Relaxed structures: P42/mnm TaO2(100) on Pmc21 AlGaN2(100) [wurtzite (11-20)]

2 cells of TaO2(100) on 1 of AlGaN2(100), with [010] along [001]; the film is strained by +2.8% and −4.8% in the plane and +0.3% along its normal. The learned potential PET-MAD placed the film on the substrate, for up to three pairs of terminations. DFT then relaxed up to 6 Å on each side of the interface, with the rest of the substrate held and the rest of the film rigid, and the same atoms of each slab alone.

The strained slab of P42/mnm TaO2(100) alone (20 O and 10 Ta atoms), relaxed in r2SCAN+rVV10:
30
Lattice="5.0877 0 0 0 5.4351 0 0 0 25.6" pbc="T T F"
O 3.791 5.044 6.512
O 2.548 2.328 6.948
Ta 3.52 0.93 7.888
Ta 3.52 3.724 7.889
O 4.695 2.327 8.844
O 4.733 5.045 8.925
O 2.123 0.948 9.266
O 2.122 3.707 9.267
Ta 1.013 2.327 10.347
Ta 0.999 5.047 10.367
O 4.941 0.986 11.436
O 4.942 3.668 11.435
O 2.378 2.328 11.779
O 2.41 5.045 11.773
Ta 3.55 0.97 12.827
Ta 3.55 3.688 12.827
O 4.652 2.329 13.946
O 4.652 5.047 13.946
O 2.153 0.964 14.283
O 2.153 3.682 14.283
Ta 0.988 2.325 15.293
Ta 0.988 5.042 15.293
O 4.957 0.965 16.435
O 4.957 3.683 16.435
O 2.257 2.331 16.898
O 2.257 5.049 16.898
Ta 3.536 0.973 17.696
Ta 3.536 3.691 17.696
O 3.841 2.332 19.045
O 3.841 5.05 19.045
